Relaxed point defects in LiCu3P4Y8O8 (Aem2)

Each is one defect in a periodic cell, named by the atoms that it adds and removes. Nearby atoms may have rearranged, and its site needn't be the most stable one. Unless it was free, the lattice is the bulk crystal's, which may come from another functional.

Li in place of one P atom (Cu18Li7O48P23Y48, charge -4, atomic moments summing to 1.2 μB), relaxed in r2SCAN:
144
Lattice="0 0 13.4279 0 -11.6309 6.714 14.0966 0 0" pbc="T T T"
O 9.716 -0.114 1.068
Cu 7.029 0 1.118
Y 2.149 -0.222 1.243
P 0.031 -2.023 2.242
P 7.013 -1.942 2.242
Cu 14.074 -0.03 3.242
Y 4.873 -3.79 3.302
Y 4.891 -0.1 3.312
O 2.655 -4.026 3.419
Cu 0.028 -3.938 3.363
Y 9.16 -3.87 3.361
O 11.413 -3.898 3.354
O 11.38 -0.114 3.387
Y 2.135 -1.957 4.33
Y 12.014 -5.826 4.443
Y 2.087 -5.859 4.521
O 4.38 -5.869 4.498
Cu 7.015 -5.804 4.469
O 9.757 -5.823 4.486
O 9.718 -1.98 4.499
Y 12.017 -1.962 4.491
Cu 7.04 -1.938 4.485
O 4.364 -1.971 4.636
P 14.074 -7.8 5.646
P 7.044 -7.744 5.596
P 7.067 -3.875 5.603
P 14.089 -3.89 5.594
P 7.049 0.001 5.602
O 11.439 -9.706 6.691
O 2.53 -9.616 6.691
Y 4.855 -9.646 6.708
O 2.685 -5.78 6.716
Y 4.946 -5.797 6.702
Y 9.208 -5.781 6.698
O 11.557 -5.775 6.706
Li 13.697 -5.826 6.717
Li 0.413 -1.918 6.652
Y 9.16 -1.936 6.703
O 11.423 -1.935 6.713
Li 0.571 -9.747 6.764
Y 9.181 -9.7 6.799
O 2.519 -1.924 6.757
Y 4.869 -1.936 6.759
O 4.366 -11.503 7.763
O 4.369 -7.725 7.838
Cu 7.062 -7.743 7.832
O 9.717 -7.648 7.775
Y 2.07 -3.912 7.835
O 4.348 -3.864 7.843
Cu 7.05 -3.867 7.839
O 9.756 -3.873 7.832
Y 12.025 -3.818 7.84
Y 12.016 -0.049 7.83
Y 11.963 -11.602 7.877
Y 11.959 -7.81 7.881
Y 2.103 -7.65 7.871
Li 14.086 -9.696 8.933
P 14.047 -1.901 8.929
P 7.074 -9.688 8.951
P 7.044 -5.804 8.958
P 0.037 -5.747 8.953
P 7.061 -1.928 8.961
Y 9.175 -11.578 10.045
Y 9.179 -7.813 10.05
Cu 14.087 -7.738 9.97
Y 4.941 -7.752 10.079
O 2.716 -7.678 10.084
O 11.385 -7.639 10.102
O 2.676 -3.864 10.058
Y 4.929 -3.859 10.088
Y 9.17 -3.879 10.08
O 11.422 -3.864 10.063
Cu -0.001 -3.821 10.061
O 2.69 -11.561 10.176
Y 12.016 -9.694 11.024
O 4.378 -1.922 11.146
Y 2.054 -9.655 11.167
Cu 7.018 -9.705 11.19
O 4.373 -9.642 11.203
Y 2.084 -5.794 11.155
O 4.358 -5.784 11.208
Cu 7.067 -5.819 11.196
O 9.725 -5.771 11.22
Y 12.02 -5.797 11.216
Y 2.083 -1.928 11.171
Cu 7.012 -1.935 11.207
O 9.759 -1.935 11.199
Y 12.017 -1.931 11.154
O 9.758 -9.69 11.303
P 14.074 -11.618 12.223
P 14.079 -7.749 12.246
P 7.051 -7.759 12.311
P 7.065 -3.873 12.315
P 14.089 -3.878 12.297
O 2.657 -1.985 13.285
O 2.657 -9.692 13.425
Y 4.919 -9.698 13.4
Y 9.241 -9.692 13.445
Li 13.682 -9.69 13.379
O 2.522 -5.868 13.413
Y 4.875 -5.854 13.408
Li 0.4 -5.813 13.424
Y 9.167 -5.813 13.424
O 11.43 -5.816 13.439
Y 9.198 -1.971 13.415
O 11.559 -1.98 13.41
Li 13.733 -1.938 13.419
O 11.573 -9.692 13.482
Y 4.883 -1.947 13.54
Y 2.073 -11.572 14.537
O 4.339 -11.624 14.542
O 9.755 -11.627 14.547
Y 2.072 -7.812 14.543
O 4.341 -7.762 14.536
Cu 7.06 -7.76 14.546
O 9.758 -7.757 14.547
Y 12.021 -7.709 14.55
O 4.359 -4.021 14.477
Cu 7.032 -3.885 14.547
O 9.758 -3.875 14.545
Cu 7.059 -11.624 14.551
Y 12.029 -3.928 14.567
Y 2.124 -3.759 14.604
P 0.037 -9.69 15.657
P 7.056 -9.688 15.674
P 14.048 -5.867 15.678
P 7.071 -5.818 15.664
O 2.673 -11.618 16.766
Y 4.93 -11.628 16.791
Y 9.17 -11.62 16.807
O 11.421 -11.624 16.783
Cu 14.088 -11.615 16.785
O 2.672 -7.768 16.772
Y 4.929 -7.75 16.784
Y 9.173 -7.763 16.804
O 11.422 -7.767 16.787
Cu 14.086 -7.781 16.823
Y 2.09 -9.697 17.865
O 4.347 -9.694 17.905
Cu 7.059 -9.689 17.919
O 9.74 -9.692 17.915
Y 12.025 -9.699 17.951
P 7.057 -11.625 19.029
P 14.093 -11.615 19.028

Li in place of one P atom (Cu18Li7O48P23Y48, charge -1, atomic moments summing to 0.6 μB), loosely relaxed in r2SCAN:
144
Lattice="0 0 13.4279 0 -11.6309 6.714 14.0966 0 0" pbc="T T T"
Y 2.073 -0.062 1.117
O 4.293 -0.053 1.06
O 9.792 -0.08 1.066
Cu 7.033 -0.002 1.105
P 0.03 -1.943 2.242
P 7.038 -1.947 2.234
O 2.667 -3.882 3.348
O 11.42 -3.874 3.348
Y 4.93 -3.875 3.356
Y 9.156 -3.857 3.356
Cu 14.092 -3.874 3.352
Cu 14.094 -0.002 3.351
Y 12.012 -5.813 4.441
Y 2.091 -1.932 4.435
Y 2.059 -5.813 4.494
O 4.345 -5.814 4.485
Cu 7.062 -5.841 4.51
O 9.753 -5.813 4.499
O 4.342 -1.949 4.501
Cu 7.026 -1.946 4.484
O 9.739 -1.947 4.484
Y 12.015 -1.929 4.485
P 7.046 -7.792 5.64
P 14.09 -7.758 5.591
P 7.045 -3.886 5.599
P 14.091 -3.875 5.585
P 14.092 -0.002 5.587
Li 0.35 -9.697 6.71
O 2.52 -9.698 6.726
Y 9.132 -9.717 6.745
O 11.429 -9.699 6.722
O 2.647 -5.803 6.707
Y 4.913 -5.81 6.711
Y 9.225 -5.806 6.721
O 11.569 -5.799 6.714
Li 13.745 -5.816 6.707
Li 0.347 -1.936 6.703
O 2.527 -1.933 6.72
Y 4.879 -1.929 6.712
Y 9.161 -1.926 6.698
O 11.433 -1.932 6.712
Y 4.911 -9.716 6.753
Y 12.012 -11.598 7.834
Y 12.008 -7.804 7.838
Y 2.08 -7.711 7.839
O 4.318 -7.735 7.807
O 9.773 -7.706 7.811
Y 2.07 -3.921 7.837
O 4.327 -3.86 7.816
Cu 7.043 -3.865 7.829
O 9.761 -3.877 7.817
Y 12.019 -3.826 7.836
O 4.334 -0.007 7.822
Y 12.013 -0.049 7.843
Cu 7.053 -7.675 7.851
Li 7.05 -9.703 8.944
P 7.048 -1.927 8.918
P 14.054 -9.696 8.958
P 0.034 -5.818 8.956
P 7.038 -5.786 8.975
P 14.058 -1.939 8.954
Y 4.957 -11.59 10.033
Y 9.129 -11.605 10.032
O 2.67 -11.626 10.057
O 11.416 -11.627 10.059
O 2.655 -7.756 10.069
Y 4.927 -7.764 10.079
Cu 14.091 -7.755 10.066
Y 9.167 -7.747 10.08
O 11.438 -7.749 10.07
O 2.662 -3.876 10.057
Y 4.918 -3.871 10.068
Y 9.171 -3.887 10.068
O 11.429 -3.882 10.058
Cu 14.09 -3.876 10.061
O 2.666 -0.009 10.07
Y 4.93 -0.009 10.084
O 11.422 -0.002 10.07
Cu 14.093 0 10.067
Y 2.062 -9.696 11.208
O 4.323 -9.683 11.233
Y 12.01 -9.696 11.161
Cu 7.071 -9.626 11.235
Y 2.074 -5.819 11.156
O 4.329 -5.799 11.219
Cu 7.029 -5.79 11.208
O 9.752 -5.797 11.206
Y 12.032 -5.818 11.208
Y 2.057 -1.946 11.201
O 4.342 -1.946 11.184
Cu 7.06 -1.94 11.158
O 9.753 -1.947 11.196
Y 12.013 -1.942 11.151
O 9.776 -9.677 11.26
P 7.045 -11.606 12.256
P 14.094 -7.757 12.304
P 7.04 -7.717 12.337
P 7.044 -3.861 12.319
P 14.094 -3.889 12.296
P 7.046 -0.016 12.291
P 14.09 -0.006 12.3
O 2.647 -9.691 13.445
Y 4.915 -9.682 13.423
Y 9.224 -9.682 13.44
Li 13.75 -9.695 13.426
Li 0.341 -5.82 13.424
O 2.526 -5.824 13.441
Y 4.881 -5.824 13.433
Y 9.162 -5.821 13.423
O 11.437 -5.823 13.432
O 2.64 -1.971 13.408
Y 9.213 -1.951 13.421
O 11.573 -1.97 13.416
Y 4.917 -1.949 13.411
Li 13.748 -1.95 13.417
O 11.571 -9.692 13.459
Cu 7.044 -11.616 14.506
O 9.756 -11.616 14.538
O 9.762 -7.762 14.549
O 4.326 -7.743 14.549
O 4.333 -3.9 14.534
O 9.754 -3.878 14.534
Y 2.077 -11.586 14.558
Y 2.07 -7.801 14.56
Cu 7.041 -7.742 14.567
Y 12.02 -7.707 14.559
Cu 7.041 -3.893 14.559
Y 12.011 -3.93 14.554
Y 2.075 -3.84 14.553
P 0.033 -9.695 15.678
P 7.04 -9.694 15.655
P 7.049 -5.826 15.697
P 14.058 -5.818 15.675
Y 9.159 -11.622 16.799
Y 9.172 -7.762 16.8
O 11.427 -7.754 16.787
Cu 14.092 -7.754 16.786
O 2.663 -7.747 16.788
Y 4.917 -7.745 16.801
Y 2.088 -9.696 17.878
O 4.34 -9.693 17.912
Cu 7.028 -9.693 17.893
O 9.744 -9.693 17.898
Y 12.021 -9.696 17.934

Li in place of one P atom (Cu18Li7O48P23Y48, charge -3, atomic moments summing to 0.6 μB), relaxed in r2SCAN:
144
Lattice="0 0 13.4279 0 -11.6309 6.714 14.0966 0 0" pbc="T T T"
O 9.726 -0.03 1.112
Y 2.148 -0.228 1.232
P 0.027 -2.023 2.241
P 7.029 -1.94 2.245
Cu 0.012 -0.025 3.241
Y 4.873 -3.789 3.297
Y 4.888 -0.104 3.308
O 2.655 -4.024 3.423
Cu 0.027 -3.938 3.36
Y 9.16 -3.878 3.369
O 11.41 -3.899 3.355
O 11.375 -0.086 3.374
Y 9.157 -0.017 3.366
Y 2.138 -1.956 4.327
Y 12.01 -5.825 4.445
Y 2.086 -5.861 4.517
O 4.381 -5.863 4.497
Cu 7.018 -5.808 4.469
O 9.754 -5.832 4.495
O 9.725 -1.97 4.494
Y 12.027 -1.958 4.487
Cu 7.021 -1.945 4.492
O 4.368 -1.964 4.64
P 14.071 -7.801 5.648
P 7.061 -7.746 5.597
P 7.066 -3.881 5.606
P 14.086 -3.888 5.591
Y 9.161 -9.698 6.724
O 11.42 -9.705 6.715
O 2.514 -9.627 6.728
Y 4.852 -9.643 6.712
O 2.683 -5.777 6.714
Y 4.945 -5.799 6.701
Y 9.208 -5.805 6.711
O 11.549 -5.794 6.716
Li 13.707 -5.818 6.712
Li 0.412 -1.919 6.653
Y 9.161 -1.946 6.706
O 11.422 -1.935 6.711
Li 0.558 -9.746 6.77
O 2.519 -1.926 6.753
Y 4.868 -1.934 6.767
Cu 7.028 -11.628 7.833
O 4.37 -11.502 7.758
O 4.369 -7.723 7.841
Cu 7.058 -7.745 7.834
O 9.73 -7.73 7.825
Y 2.07 -3.908 7.839
O 4.349 -3.868 7.84
Cu 7.053 -3.87 7.842
O 9.754 -3.887 7.833
Y 12.021 -3.817 7.838
Y 12.014 -0.047 7.828
Y 11.988 -11.621 7.868
Y 11.987 -7.789 7.87
Y 2.099 -7.638 7.865
Li 14.028 -9.695 8.927
P 14.045 -1.9 8.929
P 7.07 -9.687 8.95
P 7.06 -5.805 8.96
P 0.033 -5.748 8.953
P 7.071 -1.927 8.961
Cu 0.02 -7.741 9.97
Y 4.936 -7.752 10.082
O 2.709 -7.691 10.08
Y 9.164 -7.743 10.086
O 11.381 -7.667 10.089
O 2.677 -3.865 10.061
Y 4.928 -3.853 10.083
Y 9.169 -3.869 10.087
O 11.419 -3.864 10.064
Cu 14.094 -3.821 10.058
Y 4.926 -0.003 10.079
O 2.685 -11.551 10.163
Y 12.048 -9.694 11.057
Y 2.056 -9.656 11.183
Cu 7.018 -9.704 11.184
O 9.772 -9.692 11.193
O 4.377 -9.648 11.202
Y 2.086 -5.796 11.155
O 4.36 -5.786 11.204
Cu 7.045 -5.811 11.201
O 9.729 -5.781 11.213
Y 12.029 -5.801 11.214
Y 2.082 -1.927 11.168
O 4.378 -1.923 11.152
Cu 7.016 -1.931 11.208
O 9.756 -1.926 11.21
Y 12.013 -1.932 11.153
P 14.075 -11.619 12.222
P 14.077 -7.749 12.246
P 7.068 -11.63 12.314
P 7.068 -7.758 12.309
P 7.061 -3.867 12.319
P 14.085 -3.881 12.294
O 2.655 -1.988 13.285
O 2.655 -9.692 13.432
Y 4.919 -9.696 13.4
Y 9.242 -9.691 13.408
O 11.569 -9.692 13.444
Li 13.697 -9.691 13.388
O 2.522 -5.864 13.413
Y 4.874 -5.86 13.411
Li 0.398 -5.813 13.424
Y 9.166 -5.804 13.426
O 11.428 -5.815 13.438
O 11.55 -1.963 13.418
Y 9.199 -1.947 13.43
Li 13.743 -1.945 13.414
Y 4.883 -1.949 13.545
Y 2.073 -11.578 14.541
O 4.341 -11.619 14.544
Cu 7.062 -11.624 14.547
O 9.755 -11.617 14.53
Y 2.072 -7.807 14.545
O 4.342 -7.766 14.542
Cu 7.062 -7.761 14.543
O 9.757 -7.766 14.531
Y 12.019 -7.71 14.546
O 4.359 -4.025 14.476
O 9.756 -3.864 14.546
Cu 7.036 -3.883 14.55
Y 12.027 -3.927 14.566
Y 2.123 -3.761 14.609
P 0.031 -9.69 15.661
P 7.051 -9.688 15.669
P 14.047 -5.868 15.678
P 7.078 -5.819 15.664
O 2.67 -11.612 16.768
Y 9.17 -11.617 16.793
O 11.418 -11.621 16.781
Cu 14.085 -11.617 16.788
O 2.67 -7.773 16.774
Y 9.172 -7.767 16.791
O 11.42 -7.767 16.782
Cu 14.083 -7.78 16.824
Y 4.926 -7.747 16.789
Y 2.085 -9.697 17.877
O 4.343 -9.695 17.915
Cu 7.035 -9.688 17.911
O 9.741 -9.693 17.917
Y 12.029 -9.698 17.953
P 7.072 -11.622 19.029
P 14.088 -11.615 19.031

Li in place of one Y atom (Cu18Li7O48P24Y47, charge -2), relaxed in r2SCAN:
144
Lattice="0 0 13.4279 0 -11.6309 6.714 14.0966 0 0" pbc="T T T"
Y 2.146 -0.032 1.118
O 9.78 -0.023 1.113
O 4.342 -0.139 1.193
P 0.046 -1.937 2.242
P 7.067 -1.925 2.231
O 2.674 -3.872 3.347
O 11.432 -3.858 3.341
Cu 14.089 -3.872 3.347
Y 4.935 -3.88 3.357
Y 9.173 -3.859 3.356
O 11.425 -0.003 3.356
Y 12.016 -5.813 4.442
Y 2.087 -1.935 4.441
Y 2.069 -5.806 4.487
O 4.354 -5.803 4.472
Cu 7.069 -5.804 4.471
O 9.77 -5.792 4.486
O 4.343 -1.938 4.498
Cu 7.036 -1.929 4.472
O 9.748 -1.935 4.483
Y 12.026 -1.93 4.492
P 14.081 -7.758 5.586
P 7.11 -7.735 5.589
P 7.05 -3.864 5.591
P 14.09 -3.872 5.583
P 14.091 -0.002 5.59
Li 0.421 -9.694 6.709
O 2.476 -9.692 6.72
Li 4.584 -9.685 6.692
Y 9.115 -9.693 6.706
O 11.418 -9.692 6.712
O 2.644 -5.799 6.685
Y 4.931 -5.833 6.709
Y 9.199 -5.839 6.71
O 11.564 -5.816 6.717
Li 13.776 -5.819 6.706
Li 0.347 -1.939 6.708
O 2.534 -1.938 6.722
Y 4.895 -1.937 6.716
Y 9.163 -1.938 6.703
O 11.434 -1.938 6.716
Cu 6.944 -11.599 7.817
Y 12.019 -11.574 7.832
Cu 6.949 -7.783 7.816
Y 12.018 -7.813 7.835
Y 2.146 -7.724 7.835
O 9.779 -7.731 7.825
Y 2.085 -3.93 7.834
O 4.339 -3.862 7.818
Cu 7.054 -3.883 7.827
O 9.757 -3.887 7.816
Y 12.009 -3.842 7.828
O 4.341 -0.013 7.82
Cu 7.056 0.001 7.842
Y 12.009 -0.046 7.848
O 4.342 -7.614 7.908
P 7.063 -5.822 8.945
P 7.058 -1.943 8.948
P 7.119 -9.69 8.969
P 14.045 -9.694 8.957
P 0.046 -5.822 8.956
P 14.055 -1.944 8.955
Cu 0.021 -11.627 10.063
O 2.654 -11.613 10.099
Y 4.926 -11.616 10.054
Y 9.162 -11.62 10.052
Cu 0.02 -7.757 10.064
O 2.654 -7.774 10.101
Y 4.926 -7.767 10.055
Y 9.161 -7.764 10.052
O 11.424 -7.755 10.073
O 2.675 -3.883 10.061
Y 4.936 -3.871 10.072
Y 9.174 -3.895 10.069
O 11.433 -3.895 10.055
Cu 14.089 -3.881 10.061
Cu 0.018 0 10.067
O 2.657 -0.04 10.064
O 11.424 -0.008 10.068
Y 2.07 -9.695 11.218
O 4.355 -9.692 11.206
Cu 7.07 -9.692 11.204
O 9.77 -9.692 11.235
Y 12.017 -9.696 11.155
Y 2.087 -5.821 11.154
O 4.343 -5.816 11.212
Cu 7.037 -5.824 11.187
O 9.747 -5.818 11.198
Y 12.026 -5.825 11.203
O 9.769 -1.963 11.199
Y 2.069 -1.95 11.202
O 4.355 -1.949 11.188
Cu 7.069 -1.947 11.187
Y 12.015 -1.941 11.16
P 7.05 -11.627 12.321
P 7.052 -7.75 12.321
P 14.091 -7.757 12.304
P 7.047 -3.883 12.306
P 14.09 -3.887 12.297
P 7.119 -0.011 12.305
P 14.084 -0.001 12.299
O 2.665 -9.692 13.436
Y 4.942 -9.691 13.422
Y 9.212 -9.692 13.442
Li 13.748 -9.694 13.428
Li 0.346 -5.819 13.422
O 2.534 -5.818 13.435
Y 4.895 -5.817 13.429
Y 9.163 -5.815 13.419
O 11.435 -5.819 13.427
O 2.645 -1.957 13.399
Y 4.933 -1.921 13.425
Y 9.199 -1.911 13.424
O 11.564 -1.94 13.433
Li 13.776 -1.939 13.42
O 11.567 -9.691 13.45
O 9.758 -11.624 14.534
O 9.758 -7.761 14.534
O 4.34 -7.741 14.535
O 4.339 -3.893 14.533
Cu 7.056 -3.868 14.54
O 9.757 -3.866 14.529
Y 12.008 -3.918 14.543
Y 2.085 -3.828 14.548
Y 2.086 -11.585 14.559
Y 2.086 -7.801 14.561
Cu 7.052 -7.753 14.557
Y 12.009 -7.708 14.566
P 0.046 -9.695 15.675
P 7.063 -9.688 15.68
P 7.058 -5.803 15.661
P 14.056 -5.815 15.669
Y 4.927 -11.626 16.802
Y 9.159 -11.611 16.817
Cu 0.018 -7.754 16.781
Y 4.926 -7.759 16.805
Y 9.16 -7.771 16.814
O 2.655 -7.718 16.781
O 11.424 -7.75 16.784
O 4.348 -9.694 17.761
Y 2.143 -9.697 17.883
Cu 6.925 -9.691 17.944
O 9.77 -9.69 17.899
Y 12.035 -9.696 17.932

Y in place of one O atom (Cu18Li6O47P24Y49, charge +1, atomic moments summing to 1.8 μB), loosely relaxed in r2SCAN:
144
Lattice="0 0 13.4279 0 -11.6309 6.714 14.0966 0 0" pbc="T T T"
Y 1.925 -0.352 1.059
Cu 7.067 -0.003 1.111
O 9.758 -0.012 1.105
P 14.089 -1.971 2.24
P 7.033 -1.939 2.231
O 2.667 -3.894 3.335
O 11.414 -3.878 3.349
Cu 14.086 -3.891 3.348
O 2.681 -0.049 3.342
Cu 14.088 -0.01 3.349
Y 4.93 -3.907 3.356
Y 9.169 -3.876 3.351
Y 5.011 -0.141 3.433
Y 9.18 -0.002 3.352
Y 12.001 -5.809 4.428
Y 2.086 -1.945 4.431
Y 2.071 -5.798 4.461
O 4.371 -5.826 4.466
Cu 7.065 -5.817 4.468
O 9.753 -5.818 4.489
O 4.341 -2.016 4.534
Cu 7.094 -1.957 4.478
O 9.739 -1.927 4.465
Y 12.021 -1.946 4.489
P 0.021 -7.748 5.595
P 7.066 -7.747 5.579
P 7.07 -3.886 5.595
P 14.075 -3.863 5.578
P 7.037 -0.001 5.588
Y 5.105 -9.693 6.522
O 2.68 -5.682 6.649
Li 0.403 -9.694 6.715
Y 9.185 -9.693 6.709
O 11.457 -9.695 6.728
Y 4.93 -5.829 6.702
Y 9.217 -5.811 6.707
O 11.565 -5.818 6.713
Li 13.648 -5.788 6.687
Li 0.332 -1.93 6.7
O 2.529 -1.92 6.722
Y 4.898 -1.943 6.727
Y 9.162 -1.942 6.705
O 11.423 -1.937 6.707
O 4.259 -11.56 7.77
Y 12.022 -11.588 7.837
O 4.26 -7.823 7.769
Y 12.023 -7.801 7.835
Cu 7.068 -7.749 7.824
O 9.76 -7.743 7.816
Y 1.924 -7.405 7.771
Y 2.088 -3.859 7.836
Cu 7.041 -3.878 7.827
O 9.753 -3.891 7.814
O 4.356 -3.845 7.826
Y 12.002 -3.82 7.838
Y 12 -0.055 7.841
O 4.353 -0.015 7.814
Cu 7.047 0 7.818
Y 3.329 -9.692 8.896
P 7.034 -9.689 8.943
P 7.034 -5.809 8.944
P 7.071 -1.934 8.942
P 0.114 -9.693 8.962
P 14.089 -5.786 8.954
P 14.047 -1.933 8.952
O 2.678 -0.033 10.049
O 11.439 -11.613 10.056
Y 9.18 -7.751 10.064
O 11.439 -7.77 10.055
O 2.682 -7.705 10.054
Cu 14.086 -7.741 10.065
Y 5.012 -7.613 10.146
O 2.667 -3.862 10.05
Y 9.168 -3.878 10.065
O 11.411 -3.881 10.063
Cu 14.091 -3.862 10.064
Y 4.93 -3.848 10.069
Y 4.932 -0.01 10.05
Cu 14.065 -0.005 10.075
O 4.287 -9.693 11.117
Y 2.088 -5.811 11.145
Y 12.002 -1.947 11.141
Cu 7.055 -9.692 11.18
O 9.746 -9.692 11.207
Y 12.004 -9.692 11.156
Cu 7.095 -5.798 11.192
O 9.736 -5.828 11.181
Y 12.019 -5.808 11.204
O 4.342 -5.736 11.247
Y 2.071 -1.956 11.175
O 4.373 -1.929 11.18
Cu 7.062 -1.936 11.181
O 9.754 -1.935 11.203
Y 1.908 -9.692 11.427
P 14.073 -11.627 12.309
P 14.075 -7.761 12.31
P 7.037 -7.748 12.303
P 7.069 -3.862 12.31
P 14.073 -3.895 12.293
P 0.024 -0.009 12.307
P 7.068 -0.002 12.294
Y 4.926 -9.692 13.39
Y 9.208 -9.692 13.431
O 11.559 -9.693 13.432
Li 13.658 -9.694 13.45
Li 0.338 -5.825 13.414
O 2.529 -5.835 13.436
Y 4.898 -5.81 13.44
Y 9.161 -5.811 13.42
O 11.422 -5.82 13.421
O 2.684 -2.074 13.362
Li 13.646 -1.965 13.401
Y 4.931 -1.925 13.416
Y 9.218 -1.941 13.419
O 11.566 -1.935 13.426
O 2.673 -9.694 13.51
O 9.753 -11.619 14.527
Cu 7.045 -7.753 14.533
O 9.753 -7.766 14.527
O 4.352 -7.74 14.53
O 4.357 -3.909 14.54
Cu 7.041 -3.874 14.541
O 9.755 -3.86 14.528
Y 2.084 -11.599 14.58
Y 2.084 -7.79 14.58
Y 12 -7.702 14.555
Y 2.088 -3.896 14.55
Y 12.002 -3.937 14.55
P 7.063 -9.69 15.642
P 0.028 -9.695 15.681
P 7.071 -5.814 15.656
P 14.047 -5.826 15.665
Y 9.18 -11.628 16.776
O 11.429 -11.626 16.778
Y 9.18 -7.756 16.775
O 11.428 -7.76 16.778
O 2.677 -7.722 16.765
Y 4.931 -7.743 16.765
Cu 14.066 -7.749 16.79
Y 2.07 -9.694 17.765
O 4.322 -9.693 17.859
Cu 7.137 -9.693 17.869
O 9.748 -9.691 17.916
Y 12.037 -9.692 17.924

Y in place of one O atom (Cu18Li6O47P24Y49, charge +3), relaxed in r2SCAN:
144
Lattice="0 0 13.4279 0 -11.6309 6.714 14.0966 0 0" pbc="T T T"
Y 1.892 -0.391 0.979
Cu 7.078 -0.002 1.113
O 9.759 -0.024 1.097
P 0.011 -1.963 2.227
P 7.012 -1.935 2.227
O 2.678 -3.879 3.329
Y 9.171 -3.878 3.348
O 11.419 -3.872 3.342
Cu 14.083 -3.882 3.335
Cu 0.019 -0.009 3.342
O 2.687 -0.007 3.329
Y 4.938 -3.9 3.35
Y 5.049 -0.13 3.437
Y 2.078 -5.785 4.446
Y 11.997 -5.802 4.421
Y 2.095 -1.947 4.432
O 4.376 -5.815 4.466
Cu 7.071 -5.817 4.466
O 9.751 -5.815 4.487
O 4.348 -1.974 4.509
Cu 7.104 -1.952 4.476
O 9.731 -1.921 4.458
Y 12.014 -1.944 4.483
P 0.027 -7.737 5.59
P 7.044 -7.743 5.587
P 7.067 -3.883 5.593
P 14.089 -3.855 5.566
Y 5.105 -9.692 6.551
O 2.704 -5.692 6.648
Li 0.333 -9.694 6.706
Y 9.196 -9.693 6.718
O 11.477 -9.694 6.739
Y 4.959 -5.805 6.685
Y 9.219 -5.801 6.699
O 11.571 -5.81 6.709
Li 13.625 -5.773 6.675
Li 0.315 -1.924 6.695
O 2.543 -1.913 6.715
Y 4.905 -1.937 6.723
Y 9.164 -1.942 6.705
O 11.428 -1.931 6.7
Y 1.886 -7.368 7.694
Y 12.014 -11.604 7.83
O 4.205 -11.433 7.833
O 4.204 -7.95 7.831
Cu 7.079 -7.751 7.827
Y 12.013 -7.783 7.829
O 9.758 -7.73 7.809
Cu 7.048 -3.878 7.826
O 9.752 -3.888 7.813
Y 2.099 -3.847 7.827
O 4.363 -3.848 7.816
Y 11.997 -3.813 7.831
O 4.36 -0.013 7.823
Cu 7.052 0.001 7.823
Y 11.991 -0.057 7.851
P 7.081 -9.689 8.947
P 0.009 -5.794 8.943
P 7.01 -5.811 8.941
P 7.076 -1.934 8.942
P 14.058 -1.934 8.95
P 0.167 -9.692 8.965
Y 3.077 -9.693 8.953
O 11.453 -11.605 10.048
O 2.688 -7.751 10.045
O 11.452 -7.778 10.048
O 2.679 -3.878 10.043
Cu 14.087 -3.871 10.049
Y 9.189 -11.624 10.061
Y 9.187 -7.759 10.061
Cu 0.013 -7.742 10.059
Y 4.94 -3.853 10.063
Y 9.17 -3.875 10.062
O 11.416 -3.886 10.057
O 2.682 -0.032 10.063
Y 4.935 -0.008 10.062
Cu 14.061 -0.008 10.077
Y 5.048 -7.624 10.151
O 4.263 -9.693 11.046
Y 2.098 -5.809 11.146
Y 11.997 -1.954 11.134
Cu 7.074 -9.691 11.184
O 9.747 -9.692 11.219
Y 11.998 -9.693 11.162
O 4.348 -5.78 11.222
Cu 7.105 -5.799 11.19
O 9.728 -5.831 11.174
Y 12.011 -5.809 11.197
Y 2.078 -1.971 11.16
O 4.377 -1.937 11.178
Cu 7.07 -1.935 11.179
O 9.752 -1.939 11.2
Y 1.857 -9.69 11.566
P 7.023 -11.628 12.307
P 14.085 -11.614 12.302
P 14.085 -7.775 12.305
P 7.024 -7.75 12.307
P 7.061 -3.864 12.308
P 14.088 -3.904 12.28
P 0.031 -0.022 12.304
P 7.049 -0.004 12.301
Y 4.955 -9.692 13.423
Y 9.212 -9.692 13.442
O 11.568 -9.693 13.438
Li 0.318 -5.833 13.409
O 2.543 -5.842 13.428
Y 4.905 -5.815 13.437
Y 9.164 -5.812 13.42
O 11.427 -5.826 13.413
O 2.707 -2.066 13.361
Y 4.96 -1.951 13.397
Li 13.624 -1.982 13.388
Y 9.22 -1.95 13.413
O 11.573 -1.943 13.421
O 2.69 -9.693 13.539
Li 13.607 -9.695 13.469
O 9.751 -11.619 14.53
Cu 7.051 -7.752 14.538
O 9.751 -7.765 14.531
O 4.36 -7.741 14.537
Y 2.097 -3.91 14.543
O 4.364 -3.907 14.532
Cu 7.05 -3.873 14.542
O 9.753 -3.864 14.524
Y 11.997 -3.944 14.544
Y 2.092 -11.614 14.608
Y 2.094 -7.774 14.609
Y 11.992 -7.699 14.564
P 0.035 -9.695 15.688
P 7.059 -9.69 15.651
P 7.077 -5.812 15.656
P 14.058 -5.825 15.663
Y 9.177 -11.629 16.778
O 11.43 -11.627 16.783
Y 9.178 -7.755 16.777
O 11.43 -7.76 16.783
O 2.682 -7.724 16.78
Y 4.935 -7.744 16.778
Cu 14.062 -7.747 16.791
Y 2.068 -9.695 17.785
O 4.318 -9.694 17.899
Cu 7.133 -9.692 17.882
O 9.741 -9.692 17.926
Y 12.028 -9.693 17.92
